Relaxed point defects in Ca2SnO4 (Pbam)

Each is one defect in a periodic cell, named by the atoms that it adds and removes. Nearby atoms may have rearranged, and its site needn't be the most stable one. Unless it was free, the lattice is the bulk crystal's, which may come from another functional.

One interstitial O atom (Ca16O33Sn8), relaxed in r2SCAN with the lattice free:
57
Lattice="-5.7574 -0.01 -6.5698 5.7579 0.0105 -6.5703 17.2555 -9.718 -0.0004" pbc="T T T"
Sn 17.257 -9.699 -11.479
Sn 8.64 -4.841 -11.518
O 18.505 -9.188 -9.875
Ca 14.793 -7.944 -9.875
Ca 11.916 -6.595 -9.875
O 9.946 -5.291 -9.874
O 7.332 -4.357 -9.874
Ca 5.36 -3.113 -9.874
Ca 2.402 -1.898 -9.874
O -1.343 -0.453 -9.874
O 4.016 -0.404 -9.135
Sn 17.257 -9.699 -8.271
O 10.796 -7.79 -8.207
O 16.485 -7.815 -8.233
O 7.867 -6.715 -8.245
O 13.621 -6.736 -8.229
Sn 8.64 -4.841 -8.231
O 3.686 -3.041 -8.226
O 9.411 -2.963 -8.22
O 0.766 -1.869 -8.239
O 6.543 -1.819 -8.22
O -1.264 -0.438 -6.657
O 18.622 -9.225 -6.648
Ca 9.07 -7.933 -6.615
Ca 14.828 -7.923 -6.564
Ca 6.177 -6.593 -6.609
Ca 11.934 -6.583 -6.57
O 4.186 -5.341 -6.575
O 9.944 -5.331 -6.603
O 7.331 -4.39 -6.587
O 13.088 -4.38 -6.592
Ca 5.372 -3.079 -6.583
Ca 11.13 -3.068 -6.595
Ca 2.518 -1.731 -6.64
O 12.864 -9.235 -6.531
Ca 8.276 -1.72 -6.538
O 4.493 -0.428 -6.522
Sn 17.336 -9.648 -5.068
O 16.555 -7.779 -4.973
Sn 8.652 -4.882 -4.953
O 3.653 -2.974 -4.959
O 9.444 -3.031 -4.952
O 0.785 -1.83 -4.958
O 10.728 -7.826 -4.947
O 7.863 -6.747 -4.95
O 13.624 -6.705 -4.935
O 6.523 -1.859 -4.94
O -1.742 -0.412 -4.046
O 18.458 -9.252 -3.305
Ca 14.794 -7.956 -3.305
Ca 11.924 -6.636 -3.304
O 9.948 -5.348 -3.304
O 7.34 -4.381 -3.304
Ca 5.32 -3.093 -3.304
Ca 2.456 -1.767 -3.304
Sn 8.651 -4.883 -1.655
Sn 17.335 -9.649 -1.541

One interstitial H atom (Ca20HO40Sn10, net moment 1 μB), relaxed in r2SCAN with the lattice free:
71
Lattice="5.7634 -0.0029 -6.5807 0.0042 -9.7288 -0.0008 0.0097 -9.73 -16.4479" pbc="T T T"
O 5.031 -17.552 -21.409
O 4.474 -10.18 -19.902
Ca 3.33 -17.685 -19.752
Ca 5.405 -12.812 -19.753
O 4.228 -15.034 -19.743
O 2.133 -16.448 -18.099
Sn 2.93 -14.585 -18.101
O 3.721 -12.696 -18.073
O 5.005 -7.813 -18.115
H 4.403 -10.232 -16.764
Ca 0.434 -16.344 -16.466
O 4.221 -15.078 -16.455
O 1.619 -14.094 -16.452
O 1.303 -9.229 -16.496
Ca 5.416 -12.884 -16.443
Ca 2.388 -11.649 -16.431
Ca 3.298 -7.908 -16.429
O 4.062 -10.162 -15.825
Sn 0.019 -9.714 -14.887
O 2.131 -16.466 -14.812
Sn 2.925 -14.611 -14.794
O 3.719 -12.767 -14.799
O 0.791 -11.603 -14.818
O 5.047 -7.809 -14.77
Ca 0.439 -16.329 -13.174
O 1.607 -14.137 -13.169
Ca 2.555 -11.477 -13.208
O 1.373 -9.244 -13.231
Ca 3.347 -7.937 -13.155
Ca 5.395 -12.818 -13.146
O 4.521 -10.175 -13.072
O 4.213 -5.351 -13.144
Sn 0.105 -9.704 -11.678
O 0.885 -11.637 -11.556
O 3.7 -12.72 -11.523
O 5.027 -7.833 -11.495
O 2.131 -6.742 -11.518
Sn 2.906 -4.86 -11.516
O 1.602 -14.135 -9.871
Ca 2.494 -11.477 -9.879
O 4.473 -10.184 -9.867
Ca 3.317 -7.948 -9.865
Ca 0.442 -6.661 -9.871
O 4.212 -5.323 -9.868
Ca 5.375 -3.089 -9.874
O 1.29 -9.248 -9.82
O 0.788 -11.576 -8.227
O 5.001 -7.834 -8.239
O 2.133 -6.731 -8.218
Sn 2.904 -4.859 -8.23
O 3.666 -2.982 -8.234
Sn 0.066 -9.679 -8.121
Ca 2.497 -11.485 -6.576
O 4.464 -10.191 -6.63
Ca 3.324 -7.935 -6.583
Ca 0.445 -6.597 -6.562
O 4.213 -5.317 -6.585
O 1.598 -4.382 -6.581
Ca 5.332 -3.106 -6.596
O 1.368 -9.243 -6.529
O 0.821 -11.592 -4.92
Sn 0.037 -9.713 -4.894
O 2.135 -6.719 -4.928
Sn 2.906 -4.849 -4.934
O 3.682 -2.982 -4.943
O 1.338 -9.248 -3.274
Ca 0.433 -6.612 -3.286
O 1.61 -4.371 -3.285
Ca 2.503 -1.759 -3.291
Sn 0.015 -9.714 -1.662
O 0.776 -1.875 -1.659

One interstitial Fe atom (Ca20FeO40Sn10, net moment 4 μB), relaxed in r2SCAN with the lattice free:
71
Lattice="5.7892 0.021 -6.6334 -0.034 -9.6716 0.0004 -0.0216 -9.6693 -16.572" pbc="T T T"
O 5.196 -17.753 -21.575
Fe 4.684 -10.206 -21.578
Ca 3.25 -17.639 -19.87
O 4.192 -14.962 -19.933
Ca 5.355 -12.726 -19.878
O 4.315 -10.179 -19.721
O 2.066 -16.336 -18.297
Sn 2.861 -14.501 -18.269
O 3.649 -12.656 -18.25
Sn 5.755 -9.677 -18.158
O 4.986 -7.778 -18.241
O 1.434 -9.143 -17.104
Ca 0.368 -16.271 -16.681
Ca 2.471 -11.421 -16.662
O 4.138 -14.995 -16.586
O 1.544 -14.025 -16.613
Ca 5.336 -12.748 -16.577
O 4.477 -10.147 -16.568
Ca 3.377 -7.838 -16.626
O 1.999 -16.353 -14.943
Sn 2.828 -14.486 -14.942
O 3.602 -12.621 -14.943
O 0.623 -11.378 -14.946
Sn 5.75 -9.665 -14.912
Sn 1.29 -9.225 -14.942
O 5.016 -7.765 -14.922
O 1.542 -14.013 -13.284
Ca 5.316 -12.753 -13.291
O 4.485 -10.155 -13.269
O 4.176 -5.308 -13.293
Ca 0.357 -16.257 -13.221
Ca 2.464 -11.424 -13.224
Ca 3.379 -7.832 -13.24
O 1.46 -9.163 -12.778
Sn 2.844 -14.486 -11.616
O 3.631 -12.632 -11.625
O 0.729 -11.594 -11.586
O 5.01 -7.781 -11.638
O 2.09 -6.656 -11.607
O 4.432 -10.147 -10.037
Ca 3.266 -7.944 -10.007
O 4.206 -5.295 -9.982
Ca 5.346 -3.089 -9.996
O 1.544 -14.045 -9.947
Ca 2.427 -11.425 -9.949
O 1.275 -9.217 -9.856
Ca 0.422 -6.604 -9.939
Sn 5.721 -9.675 -8.424
O 4.945 -7.786 -8.371
O 0.718 -11.582 -8.303
O 2.116 -6.713 -8.306
Sn 2.9 -4.856 -8.322
O 3.668 -2.997 -8.324
O 4.295 -10.173 -6.864
Ca 2.372 -11.501 -6.694
O 1.286 -9.211 -6.655
Ca 3.307 -7.948 -6.694
Ca 5.377 -3.071 -6.699
Ca 0.444 -6.613 -6.648
O 4.215 -5.315 -6.643
O 1.606 -4.375 -6.644
O 0.725 -11.595 -5.016
Sn -0.017 -9.698 -5.033
O 2.174 -6.729 -5.001
Sn 2.914 -4.832 -5.003
O 3.714 -2.919 -5.008
O 1.258 -9.227 -3.443
Ca 0.399 -6.626 -3.378
O 1.608 -4.346 -3.379
Ca 2.393 -1.821 -3.329
O 0.726 -1.921 -1.715

One interstitial Li atom (Ca20LiO40Sn10), relaxed in r2SCAN with the lattice free:
71
Lattice="5.7688 -0.0093 -6.568 0.0162 -9.7371 0.0004 0.0144 -9.7366 -16.4213" pbc="T T T"
O 5.058 -17.602 -21.354
Ca 3.346 -17.72 -19.725
O 4.248 -15.08 -19.707
Ca 5.36 -12.809 -19.694
O 4.487 -10.224 -19.705
O 2.158 -16.505 -18.062
Sn 2.942 -14.624 -18.076
O 5.019 -7.857 -18.077
O 3.693 -12.732 -18.047
O 1.532 -14.119 -16.499
Ca 2.498 -11.458 -16.453
Ca 3.285 -8.054 -16.495
Ca 0.455 -16.377 -16.432
O 4.221 -15.055 -16.35
Ca 5.391 -12.875 -16.416
O 4.48 -10.18 -16.417
O 1.331 -9.278 -16.43
O 2.259 -16.427 -14.784
Sn 2.658 -14.373 -14.787
O 3.657 -12.626 -14.784
O 0.822 -11.638 -14.782
Sn 0.021 -9.755 -14.786
O 5.024 -7.847 -14.781
Li 4.225 -6.313 -14.78
Ca 0.458 -16.382 -13.152
Ca 5.387 -12.867 -13.151
O 4.211 -5.315 -13.214
O 1.539 -14.117 -13.068
Ca 2.5 -11.462 -13.111
O 4.488 -10.19 -13.142
O 1.332 -9.278 -13.138
Ca 3.294 -8.065 -13.075
O 3.706 -12.735 -11.509
O 0.807 -11.613 -11.477
Sn 0.024 -9.738 -11.492
O 5.026 -7.862 -11.493
O 2.16 -6.775 -11.521
Sn 2.935 -4.887 -11.496
O 1.622 -14.172 -9.86
Ca 2.508 -11.524 -9.852
O 4.48 -10.205 -9.863
Ca 0.519 -6.675 -9.916
O 4.23 -5.355 -9.859
Ca 5.384 -3.128 -9.86
O 1.327 -9.245 -9.845
Ca 3.352 -7.983 -9.837
O 0.805 -11.629 -8.218
Sn 0.034 -9.745 -8.213
O 5.029 -7.863 -8.208
O 2.141 -6.773 -8.212
Sn 2.908 -4.884 -8.211
O 3.674 -2.996 -8.224
Ca 2.494 -11.518 -6.574
O 4.487 -10.223 -6.577
O 1.331 -9.257 -6.58
Ca 3.347 -7.988 -6.572
O 4.22 -5.349 -6.573
O 1.598 -4.424 -6.565
Ca 5.342 -3.077 -6.586
Ca 0.519 -6.672 -6.51
O 0.806 -11.625 -4.94
Sn 0.036 -9.741 -4.926
O 2.16 -6.771 -4.916
Sn 2.922 -4.875 -4.93
O 3.676 -2.984 -4.931
O 1.343 -9.274 -3.292
Ca 0.452 -6.636 -3.275
O 1.611 -4.415 -3.295
Ca 2.477 -1.784 -3.295
Sn 0.024 -9.742 -1.658
O 0.789 -1.88 -1.66

One interstitial Co atom (Ca20CoO40Sn10, net moment 1 μB), relaxed in r2SCAN with the lattice free:
71
Lattice="5.8002 0.0194 -6.5626 -0.0316 -9.7271 0.0008 -0.0309 -9.7257 -16.4049" pbc="T T T"
O 4.834 -17.63 -21.325
Sn 5.358 -10.023 -21.327
Ca 3.226 -17.671 -19.671
O 4.164 -15.051 -19.682
Ca 5.353 -12.912 -19.641
O 4.37 -10.236 -19.57
O 2.065 -16.431 -18.072
O 5.051 -7.833 -18.071
Sn 2.843 -14.574 -18.036
O 3.622 -12.71 -18.003
O 1.486 -9.132 -16.645
Ca 3.432 -7.861 -16.459
Ca 0.354 -16.411 -16.422
O 4.164 -15.072 -16.398
O 1.529 -14.198 -16.395
Ca 5.332 -12.763 -16.396
Ca 2.438 -11.4 -16.367
O 4.53 -10.181 -16.408
O 2.084 -16.53 -14.764
Sn 2.846 -14.586 -14.765
O 3.614 -12.7 -14.768
O 0.61 -11.838 -14.763
Co 1.546 -8.912 -14.764
O 5.076 -7.801 -14.763
Ca 2.437 -11.411 -13.164
Ca 0.361 -16.393 -13.116
O 1.539 -14.187 -13.126
Ca 5.321 -12.782 -13.131
O 4.515 -10.184 -13.115
Ca 3.434 -7.859 -13.066
O 4.202 -5.326 -13.131
O 1.509 -9.146 -12.89
Sn 2.854 -14.561 -11.484
O 3.626 -12.687 -11.508
O 0.76 -11.603 -11.51
O 5.052 -7.821 -11.456
O 2.128 -6.703 -11.455
Sn 0.035 -9.717 -11.445
Ca 2.455 -11.482 -9.853
O 4.484 -10.194 -9.858
Ca 3.302 -7.969 -9.853
Ca 5.358 -3.05 -9.857
O 1.537 -14.092 -9.846
O 1.329 -9.264 -9.809
Ca 0.443 -6.593 -9.841
O 4.21 -5.291 -9.848
O 0.745 -11.61 -8.209
Sn -0.006 -9.718 -8.189
O 4.996 -7.845 -8.213
O 2.115 -6.716 -8.215
Sn 2.887 -4.847 -8.217
O 3.67 -2.984 -8.22
O 4.36 -10.227 -6.675
Ca 2.409 -11.551 -6.582
O 1.316 -9.265 -6.555
Ca 3.27 -7.933 -6.578
Ca 0.43 -6.594 -6.563
O 4.19 -5.339 -6.566
O 1.582 -4.368 -6.57
Ca 5.385 -3.196 -6.597
O 0.744 -11.626 -4.921
Sn 0.004 -9.733 -4.931
O 2.076 -6.703 -4.916
Sn 2.886 -4.849 -4.919
O 3.671 -2.969 -4.919
O 1.304 -9.284 -3.311
Ca 0.386 -6.595 -3.283
O 1.579 -4.345 -3.278
Ca 2.442 -1.831 -3.248
Sn 0.005 -9.718 -1.684
O 0.766 -1.877 -1.605

One interstitial F atom (Ca20FO40Sn10, net moment 1 μB), relaxed in r2SCAN with the lattice free:
71
Lattice="5.7794 -0.001 -6.5517 -0.0031 -9.6656 -0.004 -0.0167 -9.6723 -16.3953" pbc="T T T"
O 4.966 -17.475 -21.327
Sn 5.763 -9.672 -21.323
Ca 3.275 -17.583 -19.692
O 4.175 -14.991 -19.681
Ca 5.361 -12.737 -19.662
O 4.456 -10.143 -19.677
O 2.045 -16.389 -18.084
Sn 2.816 -14.501 -18.073
O 3.651 -12.648 -18.038
O 4.981 -7.804 -18.038
O 4.044 -15.063 -16.498
Ca 0.382 -16.28 -16.424
O 1.521 -14.038 -16.419
Ca 5.356 -12.814 -16.363
Ca 2.469 -11.425 -16.415
O 4.455 -10.139 -16.401
O 1.285 -9.196 -16.417
Ca 3.282 -7.897 -16.419
O 2.066 -16.386 -14.774
Sn 2.836 -14.518 -14.792
O 3.617 -12.658 -14.774
O 0.776 -11.531 -14.767
Sn 5.768 -9.672 -14.77
O 4.979 -7.807 -14.768
Ca 5.396 -12.822 -13.198
Ca 0.385 -16.272 -13.127
O 1.55 -14.039 -13.137
Ca 2.473 -11.43 -13.136
O 4.454 -10.137 -13.14
O 1.29 -9.193 -13.127
Ca 3.29 -7.907 -13.13
O 4.076 -5.408 -13.067
Sn 2.878 -14.504 -11.496
O 3.694 -12.64 -11.528
O 0.772 -11.539 -11.485
Sn -0.012 -9.671 -11.483
Sn 5.769 -9.672 -11.506
O 4.985 -7.803 -11.504
O 2.066 -6.705 -11.464
O 1.68 -13.936 -9.923
Ca 2.467 -11.44 -9.861
O 4.467 -10.149 -9.862
O 1.301 -9.203 -9.85
Ca 3.285 -7.914 -9.852
O 4.206 -5.305 -9.853
Ca 5.372 -3.07 -9.864
Ca 0.361 -6.521 -9.793
F -0.009 -14.505 -8.221
O 0.778 -11.535 -8.222
Sn 5.773 -9.672 -8.218
O 4.981 -7.812 -8.222
O 2.141 -6.687 -8.213
Sn 2.917 -4.824 -8.197
O 3.69 -2.957 -8.216
Ca 2.475 -11.444 -6.571
O 4.471 -10.146 -6.571
O 1.301 -9.204 -6.588
Ca 3.286 -7.919 -6.573
Ca 0.398 -6.53 -6.627
O 4.232 -5.305 -6.571
Ca 5.374 -3.063 -6.565
O 1.712 -4.278 -6.489
O 0.777 -11.538 -4.951
O 2.106 -6.695 -4.95
Sn 2.939 -4.841 -4.915
O 3.711 -2.954 -4.905
O 1.3 -9.199 -3.311
Ca 0.397 -6.606 -3.326
O 1.581 -4.351 -3.307
Ca 2.482 -1.759 -3.296
O 0.79 -1.868 -1.662

One interstitial Mg atom (Ca20MgO40Sn10), relaxed in r2SCAN with the lattice free:
71
Lattice="5.8019 0.0242 -6.6452 -0.0406 -9.6287 0.0002 -0.0238 -9.6281 -16.5981" pbc="T T T"
O 4.963 -17.363 -21.596
Sn 5.76 -9.633 -21.619
Ca 3.212 -17.539 -19.967
Ca 5.291 -12.699 -19.96
O 4.412 -10.101 -20.001
O 4.155 -14.904 -19.944
O 2.065 -16.317 -18.254
Sn 2.853 -14.468 -18.281
O 3.618 -12.618 -18.291
Sn 5.665 -9.64 -18.347
O 4.929 -7.731 -18.328
O 4.217 -10.134 -16.861
Ca 5.326 -12.682 -16.667
Ca 2.331 -11.46 -16.68
Ca 3.293 -7.934 -16.655
Ca 0.398 -16.214 -16.592
O 4.177 -14.9 -16.574
O 1.568 -13.97 -16.587
O 1.257 -9.165 -16.6
O 3.681 -12.437 -14.955
O 0.706 -11.55 -14.964
Mg 4.672 -10.251 -14.956
O 5.26 -8.203 -14.953
O 2.143 -16.324 -14.945
Sn 2.872 -14.414 -14.95
O 1.219 -9.185 -13.378
Ca 0.346 -16.238 -13.326
O 1.569 -13.939 -13.331
O 4.215 -5.243 -13.323
Ca 5.323 -12.66 -13.229
Ca 2.313 -11.443 -13.236
Ca 3.245 -7.964 -13.226
O 4.227 -10.146 -13.05
O 2.07 -6.637 -11.669
Sn 2.829 -14.439 -11.635
O 3.62 -12.606 -11.608
O 0.655 -11.551 -11.649
Sn 5.691 -9.643 -11.561
O 4.957 -7.724 -11.617
O 1.385 -9.098 -10.468
Ca 0.371 -6.598 -10.052
O 1.507 -13.957 -9.979
Ca 2.441 -11.361 -10.032
Ca 3.364 -7.791 -9.998
O 4.447 -10.095 -9.936
O 4.14 -5.309 -9.95
Ca 5.346 -3.066 -9.941
O 0.602 -11.216 -8.31
Sn 5.719 -9.614 -8.286
Sn 1.352 -9.165 -8.307
O 4.994 -7.713 -8.283
O 1.988 -6.65 -8.309
Sn 2.829 -4.788 -8.307
O 3.607 -2.927 -8.309
O 4.145 -5.283 -6.657
O 1.545 -4.309 -6.652
Ca 5.317 -3.057 -6.654
Ca 2.426 -11.368 -6.581
O 4.462 -10.113 -6.63
Ca 3.365 -7.785 -6.596
Ca 0.356 -6.581 -6.586
O 1.413 -9.121 -6.146
O 2.057 -6.628 -4.974
Sn 2.845 -4.79 -4.978
O 3.635 -2.94 -4.986
O 0.688 -11.552 -4.943
Ca 0.395 -6.588 -3.298
O 1.547 -4.36 -3.304
Ca 2.423 -1.732 -3.313
O 1.224 -9.168 -3.223
O 0.708 -1.908 -1.667

One interstitial C atom (CCa20O40Sn10), relaxed in r2SCAN with the lattice free:
71
Lattice="5.8104 0.025 -6.5529 -0.0419 -9.769 0.0005 -0.0409 -9.7683 -16.3808" pbc="T T T"
O 4.909 -17.634 -21.293
Sn 5.742 -9.731 -21.296
Ca 3.2 -17.723 -19.673
O 4.097 -15.115 -19.73
Ca 5.301 -12.852 -19.65
O 4.422 -10.207 -19.659
Sn 2.7 -14.627 -18.124
O 1.953 -16.563 -18.043
O 3.603 -12.738 -18.026
Sn 5.732 -9.745 -18.048
O 4.928 -7.874 -17.993
Ca 0.295 -16.391 -16.378
C 3.937 -15.043 -16.38
O 5.169 -14.936 -16.376
O 1.401 -14.142 -16.381
Ca 5.387 -12.634 -16.385
Ca 2.394 -11.598 -16.381
O 4.452 -10.249 -16.382
O 1.257 -9.334 -16.377
Ca 3.181 -8.076 -16.381
O 4.939 -7.865 -14.773
O 1.935 -16.558 -14.707
O 3.604 -12.741 -14.746
O 0.704 -11.633 -14.717
Sn 5.738 -9.738 -14.722
Sn 2.696 -14.629 -14.637
Ca 0.28 -16.418 -13.065
Ca 5.33 -12.861 -13.128
Ca 2.439 -11.499 -13.109
O 4.431 -10.192 -13.111
O 1.236 -9.263 -13.094
Ca 3.252 -7.942 -13.104
O 1.472 -14.161 -13.041
O 4.16 -5.335 -13.049
O 3.667 -12.721 -11.505
O 0.741 -11.613 -11.492
Sn 5.764 -9.734 -11.48
O 4.992 -7.859 -11.49
O 2.128 -6.736 -11.455
Sn 2.909 -4.838 -11.423
O 1.716 -13.945 -9.823
Ca 2.472 -11.545 -9.833
O 4.448 -10.202 -9.841
O 1.261 -9.287 -9.833
Ca 3.374 -7.992 -9.833
Ca 0.591 -7.03 -9.828
O 4.234 -5.334 -9.815
Ca 5.376 -3.056 -9.84
O 0.743 -11.609 -8.174
Sn 5.76 -9.744 -8.193
O 4.982 -7.875 -8.188
O 2.135 -6.735 -8.199
Sn 2.9 -4.832 -8.206
O 3.707 -2.949 -8.168
Ca 2.436 -11.516 -6.556
O 4.439 -10.212 -6.555
O 1.252 -9.264 -6.57
Ca 3.263 -7.968 -6.559
Ca 0.355 -6.618 -6.593
O 4.172 -5.325 -6.57
O 1.56 -4.386 -6.584
Ca 5.348 -3.045 -6.544
Sn 2.865 -4.864 -4.966
O 0.727 -11.63 -4.934
O 2.054 -6.736 -4.949
O 3.639 -2.977 -4.914
O 1.26 -9.29 -3.29
Ca 0.365 -6.666 -3.304
O 1.511 -4.394 -3.336
Ca 2.469 -1.733 -3.287
O 0.765 -1.87 -1.657

One interstitial Be atom (BeCa20O40Sn10), relaxed in r2SCAN with the lattice free:
71
Lattice="5.7792 -0.0375 -6.5978 0.0659 -9.6755 0.0021 0.0703 -9.6721 -16.4884" pbc="T T T"
O 5.205 -17.489 -21.441
Ca 3.474 -17.628 -19.813
O 4.319 -15.035 -19.786
Ca 5.415 -12.741 -19.754
O 4.577 -10.187 -19.793
O 2.298 -16.46 -18.166
Sn 3.019 -14.565 -18.22
O 5.102 -7.845 -18.152
O 3.809 -12.697 -18.12
O 1.51 -14.04 -17.011
Ca 0.551 -16.251 -16.543
Ca 5.438 -12.939 -16.468
Ca 2.596 -11.393 -16.542
O 4.537 -10.14 -16.485
O 1.406 -9.17 -16.486
Ca 3.401 -7.928 -16.54
O 4.458 -15.114 -16.326
O 2.522 -16.12 -14.836
Be 4.001 -15.467 -14.831
Sn 1.796 -14.026 -14.845
O 3.465 -12.801 -14.841
O 0.914 -11.513 -14.84
Sn 0.107 -9.654 -14.845
Sn 5.845 -9.727 -14.845
O 5.05 -7.815 -14.837
O 4.379 -5.437 -13.325
Ca 5.408 -12.913 -13.239
O 4.54 -10.177 -13.207
O 1.406 -9.186 -13.192
Ca 0.564 -16.255 -13.146
Ca 2.584 -11.414 -13.125
Ca 3.404 -7.957 -13.148
O 1.541 -14.035 -12.681
O 3.844 -12.713 -11.54
O 0.876 -11.521 -11.506
Sn 0.095 -9.675 -11.531
O 5.1 -7.876 -11.54
O 2.258 -6.792 -11.528
Sn 2.996 -4.905 -11.486
Ca 2.557 -11.526 -9.877
O 4.549 -10.19 -9.899
O 1.375 -9.21 -9.861
Ca 3.411 -7.986 -9.878
Ca 0.57 -6.655 -9.898
O 4.299 -5.365 -9.885
Ca 5.444 -3.162 -9.884
O 1.748 -14.094 -9.813
O 0.791 -11.596 -8.255
O 5.098 -7.842 -8.254
O 3.703 -2.998 -8.255
O 2.217 -6.786 -8.239
Sn 2.953 -4.891 -8.229
Ca 2.519 -11.495 -6.611
O 4.572 -10.184 -6.599
O 1.378 -9.241 -6.619
Ca 3.406 -7.966 -6.599
Ca 0.557 -6.666 -6.58
O 4.236 -5.364 -6.622
O 1.641 -4.407 -6.605
Ca 5.332 -3.052 -6.639
O 0.861 -11.579 -4.968
Sn 0.083 -9.715 -4.95
O 2.223 -6.771 -4.959
Sn 2.969 -4.876 -4.982
O 3.693 -2.979 -4.966
O 1.66 -4.41 -3.407
O 1.4 -9.227 -3.325
Ca 0.519 -6.618 -3.32
Ca 2.497 -1.796 -3.331
Sn 0.098 -9.666 -1.665
O 0.83 -1.83 -1.673

One interstitial B atom (BCa20O40Sn10), relaxed in r2SCAN with the lattice free:
71
Lattice="5.8209 -0.0587 -6.6475 0.0732 -9.6604 -0.0237 0.0977 -9.701 -16.6207" pbc="T T T"
O 5.279 -17.498 -21.6
Ca 3.476 -17.636 -19.983
O 4.293 -15.068 -19.942
Ca 5.418 -12.748 -19.876
O 4.614 -10.217 -19.936
Sn 2.956 -14.566 -18.409
O 2.257 -16.478 -18.319
O 3.806 -12.724 -18.26
Sn 5.908 -9.754 -18.253
O 5.103 -7.905 -18.262
O 1.521 -14.027 -17.1
O 4.408 -15.173 -16.825
Ca 0.486 -16.215 -16.727
Ca 2.6 -11.467 -16.658
Ca 3.425 -8.024 -16.694
Ca 5.511 -12.977 -16.576
O 4.566 -10.225 -16.625
O 1.417 -9.198 -16.57
B 4.248 -15.294 -15.437
O 3.054 -15.897 -14.982
Sn 5.872 -9.797 -14.957
O 5.075 -7.948 -14.972
Sn 1.812 -14.083 -14.905
O 3.43 -12.835 -14.936
O 0.893 -11.573 -14.935
Sn 0.106 -9.681 -14.939
O 5.2 -5.225 -14.642
Ca 5.44 -12.927 -13.348
O 4.56 -10.217 -13.302
O 1.411 -9.208 -13.302
Ca 3.413 -8.008 -13.262
Ca 0.464 -16.214 -13.154
Ca 2.58 -11.449 -13.205
O 1.51 -14.012 -12.753
O 5.095 -7.865 -11.677
O 3.842 -12.621 -11.598
O 0.868 -11.534 -11.576
Sn 5.874 -9.762 -11.645
O 2.198 -6.851 -11.6
Sn 2.992 -4.9 -11.473
O 4.574 -10.161 -9.97
O 1.784 -14.098 -9.893
Ca 2.574 -11.491 -9.941
O 1.374 -9.232 -9.929
Ca 3.422 -7.985 -9.948
Ca 0.599 -6.692 -9.896
Ca 5.432 -3.165 -9.93
O 4.328 -5.368 -9.775
O 0.787 -11.622 -8.307
O 5.101 -7.853 -8.309
O 2.241 -6.803 -8.267
O 3.689 -2.972 -8.273
Sn 2.958 -4.884 -8.234
O 1.366 -9.251 -6.663
Ca 0.566 -6.675 -6.693
Ca 5.326 -3.045 -6.664
Ca 2.512 -11.495 -6.643
O 4.599 -10.177 -6.637
Ca 3.409 -7.985 -6.633
O 4.242 -5.347 -6.623
O 1.672 -4.38 -6.594
O 0.849 -11.561 -4.995
O 2.205 -6.77 -5.007
Sn 2.955 -4.87 -5.003
O 3.692 -2.972 -4.962
O 1.371 -9.195 -3.357
Ca 0.477 -6.614 -3.373
O 1.609 -4.399 -3.438
Ca 2.471 -1.779 -3.337
Sn 0.078 -9.64 -1.676
O 0.8 -1.816 -1.664
